Relaxed structures: MgTiO3

In MgTiO3, one Mg atom in 8 was replaced by Zn, Ge or W. All runs used one cell of 40 atoms, in which the atoms and the lattice relaxed.

MgTiO3 (R3c), relaxed in r2SCAN+D3(BJ)-ATM:
{"group": "R3c", "cell": {"a": 5.058, "c": 13.696}, "sites": [["Mg", "6a", 0, 0, 0.4993], ["O", "18b", 0.0136, 0.3758, 0.059], ["Ti", "6a", 0, 0, 0.2853]]}

Zn substituting for Mg in MgTiO3 (R3c), 1 in 8, relaxed in HSE06:
{"group": "R3", "cell": {"a": 10.125, "c": 13.704}, "sites": [["Mg", "3a", 0, 0, 0.5], ["Mg", "9b", 0.0002, 0.5006, 0.5004], ["Mg", "9b", 0.0005, 0.5008, 0.0001], ["O", "9b", 0.0059, 0.3172, 0.9415], ["O", "9b", 0.0059, 0.6888, 0.4411], ["O", "9b", 0.0063, 0.8162, 0.9408], ["O", "9b", 0.0066, 0.189, 0.4414], ["O", "9b", 0.0158, 0.8555, 0.6078], ["O", "9b", 0.0162, 0.1621, 0.1095], ["O", "9b", 0.1728, 0.0222, 0.7746], ["O", "9b", 0.1729, 0.1503, 0.2748], ["Ti", "3a", 0, 0, 0.2141], ["Ti", "3a", 0, 0, 0.7149], ["Ti", "9b", 0.0006, 0.5, 0.715], ["Ti", "9b", 0.0013, 0.4997, 0.2143], ["Zn", "3a", 0, 0, 0.9938]]}

Zn substituting for Mg in MgTiO3 (R3c), 1 in 8, relaxed in PBEsol:
{"group": "R3", "cell": {"a": 10.139, "c": 13.698}, "sites": [["Mg", "3a", 0, 0, 0.4998], ["Mg", "9b", 0.0004, 0.5007, 0.5001], ["Mg", "9b", 0.0005, 0.5007, 0.9999], ["O", "9b", 0.0063, 0.689, 0.4413], ["O", "9b", 0.0063, 0.8173, 0.9411], ["O", "9b", 0.0065, 0.3176, 0.9416], ["O", "9b", 0.0067, 0.1891, 0.4416], ["O", "9b", 0.0158, 0.8557, 0.608], ["O", "9b", 0.0158, 0.1614, 0.1095], ["O", "9b", 0.1733, 0.0224, 0.7746], ["O", "9b", 0.1735, 0.1506, 0.2748], ["Ti", "3a", 0, 0, 0.2139], ["Ti", "3a", 0, 0, 0.7148], ["Ti", "9b", 0.0007, 0.5, 0.7148], ["Ti", "9b", 0.001, 0.4995, 0.2142], ["Zn", "3a", 0, 0, 0.994]]}

Zn substituting for Mg in MgTiO3 (R3c), 1 in 8, relaxed in r2SCAN:
{"group": "R3", "cell": {"a": 10.141, "c": 13.743}, "sites": [["Mg", "3a", 0, 0, 0.5006], ["Mg", "9b", 0.0003, 0.5007, 0.5009], ["Mg", "9b", 0.0005, 0.5007, 0.0007], ["O", "9b", 0.0063, 0.688, 0.4409], ["O", "9b", 0.0065, 0.3185, 0.9413], ["O", "9b", 0.0065, 0.8177, 0.9406], ["O", "9b", 0.0069, 0.1881, 0.4412], ["O", "9b", 0.0146, 0.8547, 0.6076], ["O", "9b", 0.0148, 0.1615, 0.1091], ["O", "9b", 0.1733, 0.0214, 0.7744], ["O", "9b", 0.1733, 0.1516, 0.2745], ["Ti", "3a", 0, 0, 0.2142], ["Ti", "3a", 0, 0, 0.7151], ["Ti", "9b", 0.0006, 0.4999, 0.7151], ["Ti", "9b", 0.0012, 0.4997, 0.2145], ["Zn", "3a", 0, 0, 0.9945]]}

Zn substituting for Mg in MgTiO3 (R3c), 1 in 8, relaxed in r2SCAN+D3(BJ)-ATM:
{"group": "R3", "cell": {"a": 10.12, "c": 13.699}, "sites": [["Mg", "3a", 0, 0, 0.5006], ["Mg", "9b", 0.0002, 0.5006, 0.5009], ["Mg", "9b", 0.0005, 0.5007, 0.0006], ["O", "9b", 0.0065, 0.6879, 0.441], ["O", "9b", 0.0066, 0.3187, 0.9414], ["O", "9b", 0.0066, 0.8179, 0.9407], ["O", "9b", 0.0071, 0.188, 0.4413], ["O", "9b", 0.0143, 0.8546, 0.6077], ["O", "9b", 0.0146, 0.1613, 0.1092], ["O", "9b", 0.1734, 0.0213, 0.7745], ["O", "9b", 0.1735, 0.1519, 0.2745], ["Ti", "3a", 0, 0, 0.214], ["Ti", "3a", 0, 0, 0.715], ["Ti", "9b", 0.0006, 0.4999, 0.715], ["Ti", "9b", 0.0012, 0.4997, 0.2143], ["Zn", "3a", 0, 0, 0.9942]]}

Ge substituting for Mg in MgTiO3 (R3c), 1 in 8, relaxed in HSE06:
{"group": "R3", "cell": {"a": 10.22, "c": 13.673}, "sites": [["Ge", "3a", 0, 0, 0.9941], ["Mg", "3a", 0, 0, 0.5006], ["Mg", "9b", 0.1666, 0.3344, 0.3329], ["Mg", "9b", 0.1668, 0.8328, 0.8327], ["O", "9b", 0.0056, 0.3158, 0.9412], ["O", "9b", 0.0068, 0.6915, 0.4414], ["O", "9b", 0.0071, 0.1878, 0.441], ["O", "9b", 0.0072, 0.7963, 0.9421], ["O", "9b", 0.0147, 0.8579, 0.6088], ["O", "9b", 0.0186, 0.1628, 0.1068], ["O", "9b", 0.1689, 0.1483, 0.2748], ["O", "9b", 0.1724, 0.0226, 0.7765], ["Ti", "3a", 0, 0, 0.2154], ["Ti", "3a", 0, 0, 0.717], ["Ti", "9b", 0.0061, 0.5035, 0.2144], ["Ti", "9b", 0.1668, 0.8294, 0.0474]]}

Ge substituting for Mg in MgTiO3 (R3c), 1 in 8, relaxed in PBEsol:
{"group": "R3", "cell": {"a": 10.228, "c": 13.659}, "sites": [["Ge", "3a", 0, 0, 0.9932], ["Mg", "3a", 0, 0, 0.5002], ["Mg", "9b", 0.1666, 0.3343, 0.3327], ["Mg", "9b", 0.1667, 0.8327, 0.8323], ["O", "9b", 0.0063, 0.3164, 0.9413], ["O", "9b", 0.0072, 0.6912, 0.4417], ["O", "9b", 0.0073, 0.7995, 0.9425], ["O", "9b", 0.0077, 0.1881, 0.4412], ["O", "9b", 0.0149, 0.8579, 0.6092], ["O", "9b", 0.0182, 0.1626, 0.107], ["O", "9b", 0.1696, 0.1489, 0.2748], ["O", "9b", 0.1729, 0.0228, 0.7767], ["Ti", "3a", 0, 0, 0.2149], ["Ti", "3a", 0, 0, 0.7169], ["Ti", "9b", 0.006, 0.5026, 0.214], ["Ti", "9b", 0.1665, 0.8296, 0.0473]]}

Ge substituting for Mg in MgTiO3 (R3c), 1 in 8, relaxed in r2SCAN:
{"group": "R3", "cell": {"a": 10.235, "c": 13.706}, "sites": [["Ge", "3a", 0, 0, 0.995], ["Mg", "3a", 0, 0, 0.5011], ["Mg", "9b", 0.1665, 0.3344, 0.3335], ["Mg", "9b", 0.1668, 0.8328, 0.8331], ["O", "9b", 0.0064, 0.3174, 0.9409], ["O", "9b", 0.0073, 0.6905, 0.4413], ["O", "9b", 0.0074, 0.7986, 0.9421], ["O", "9b", 0.0076, 0.1871, 0.4409], ["O", "9b", 0.0137, 0.857, 0.6087], ["O", "9b", 0.0172, 0.1621, 0.1064], ["O", "9b", 0.1694, 0.1499, 0.2745], ["O", "9b", 0.1729, 0.0218, 0.7763], ["Ti", "3a", 0, 0, 0.2155], ["Ti", "3a", 0, 0, 0.7172], ["Ti", "9b", 0.0061, 0.5031, 0.2143], ["Ti", "9b", 0.1666, 0.8293, 0.0474]]}

Ge substituting for Mg in MgTiO3 (R3c), 1 in 8, relaxed in r2SCAN+D3(BJ)-ATM:
{"group": "R3", "cell": {"a": 10.212, "c": 13.659}, "sites": [["Ge", "3a", 0, 0, 0.9943], ["Mg", "3a", 0, 0, 0.5011], ["Mg", "9b", 0.1665, 0.3344, 0.3335], ["Mg", "9b", 0.1667, 0.8326, 0.833], ["O", "9b", 0.0067, 0.3178, 0.941], ["O", "9b", 0.0074, 0.7989, 0.9423], ["O", "9b", 0.0075, 0.6904, 0.4414], ["O", "9b", 0.0079, 0.187, 0.441], ["O", "9b", 0.0134, 0.8569, 0.6089], ["O", "9b", 0.0168, 0.1619, 0.1063], ["O", "9b", 0.1695, 0.1502, 0.2745], ["O", "9b", 0.1731, 0.0217, 0.7765], ["Ti", "3a", 0, 0, 0.2152], ["Ti", "3a", 0, 0, 0.7171], ["Ti", "9b", 0.0062, 0.503, 0.2142], ["Ti", "9b", 0.1666, 0.8294, 0.0473]]}

W substituting for Mg in MgTiO3 (R3c), 1 in 8, spin-polarized, relaxed in HSE06:
{"group": "R3", "cell": {"a": 10.168, "c": 13.706}, "sites": [["Mg", "3a", 0, 0, 0.5003], ["Mg", "9b", 0.0043, 0.5035, 0.5012], ["Mg", "9b", 0.1658, 0.8323, 0.3323], ["O", "9b", 0.0026, 0.8199, 0.9417], ["O", "9b", 0.0056, 0.688, 0.442], ["O", "9b", 0.0059, 0.3186, 0.94], ["O", "9b", 0.008, 0.1881, 0.4411], ["O", "9b", 0.0117, 0.1674, 0.1086], ["O", "9b", 0.0168, 0.8563, 0.6078], ["O", "9b", 0.1731, 0.0234, 0.7742], ["O", "9b", 0.1778, 0.6926, 0.9427], ["Ti", "3a", 0, 0, 0.2081], ["Ti", "3a", 0, 0, 0.715], ["Ti", "9b", 0.0032, 0.4983, 0.2133], ["Ti", "9b", 0.1675, 0.8259, 0.0447], ["W", "3a", 0, 0, 0.0149]]}

W substituting for Mg in MgTiO3 (R3c), 1 in 8, spin-polarized, relaxed in PBEsol:
{"group": "R3", "cell": {"a": 10.13, "c": 13.779}, "sites": [["Mg", "3a", 0, 0, 0.4972], ["Mg", "9b", 0.0006, 0.4998, 0], ["Mg", "9b", 0.0071, 0.5059, 0.502], ["O", "9b", 0.0016, 0.8257, 0.9415], ["O", "9b", 0.0049, 0.1594, 0.1111], ["O", "9b", 0.0051, 0.6863, 0.4418], ["O", "9b", 0.0076, 0.1907, 0.4418], ["O", "9b", 0.0078, 0.3182, 0.9403], ["O", "9b", 0.0148, 0.8548, 0.607], ["O", "9b", 0.173, 0.0228, 0.7734], ["O", "9b", 0.1772, 0.1537, 0.2764], ["Ti", "3a", 0, 0, 0.2134], ["Ti", "3a", 0, 0, 0.7132], ["Ti", "9b", 0.0029, 0.5047, 0.7102], ["Ti", "9b", 0.0074, 0.4985, 0.2102], ["W", "3a", 0, 0, 0.0159]]}

W substituting for Mg in MgTiO3 (R3c), 1 in 8, spin-polarized, relaxed in r2SCAN:
{"group": "R3", "cell": {"a": 10.154, "c": 13.783}, "sites": [["Mg", "3a", 0, 0, 0.4992], ["Mg", "9b", 0.0005, 0.5004, 0.0002], ["Mg", "9b", 0.0058, 0.5049, 0.5023], ["O", "9b", 0.0027, 0.8235, 0.9413], ["O", "9b", 0.0055, 0.6861, 0.4414], ["O", "9b", 0.0072, 0.3193, 0.9401], ["O", "9b", 0.0072, 0.1632, 0.1103], ["O", "9b", 0.0084, 0.1888, 0.4412], ["O", "9b", 0.0143, 0.8545, 0.607], ["O", "9b", 0.1731, 0.022, 0.7735], ["O", "9b", 0.1777, 0.1546, 0.2755], ["Ti", "3a", 0, 0, 0.2116], ["Ti", "3a", 0, 0, 0.7141], ["Ti", "9b", 0.0058, 0.4986, 0.2117], ["Ti", "9b", 0.1646, 0.8298, 0.0444], ["W", "3a", 0, 0, 0.0159]]}

W substituting for Mg in MgTiO3 (R3c), 1 in 8, spin-polarized, relaxed in r2SCAN+D3(BJ)-ATM:
{"group": "R3", "cell": {"a": 10.133, "c": 13.743}, "sites": [["Mg", "3a", 0, 0, 0.4991], ["Mg", "9b", 0.0004, 0.5003, 0.0001], ["Mg", "9b", 0.006, 0.505, 0.5023], ["O", "9b", 0.0029, 0.8235, 0.9414], ["O", "9b", 0.0057, 0.6861, 0.4415], ["O", "9b", 0.007, 0.1634, 0.1104], ["O", "9b", 0.0074, 0.3195, 0.9401], ["O", "9b", 0.0084, 0.1885, 0.4411], ["O", "9b", 0.014, 0.8544, 0.6071], ["O", "9b", 0.1733, 0.0219, 0.7736], ["O", "9b", 0.1779, 0.155, 0.2755], ["Ti", "3a", 0, 0, 0.2114], ["Ti", "3a", 0, 0, 0.714], ["Ti", "9b", 0.0058, 0.4987, 0.2116], ["Ti", "9b", 0.1646, 0.8297, 0.0444], ["W", "3a", 0, 0, 0.0159]]}
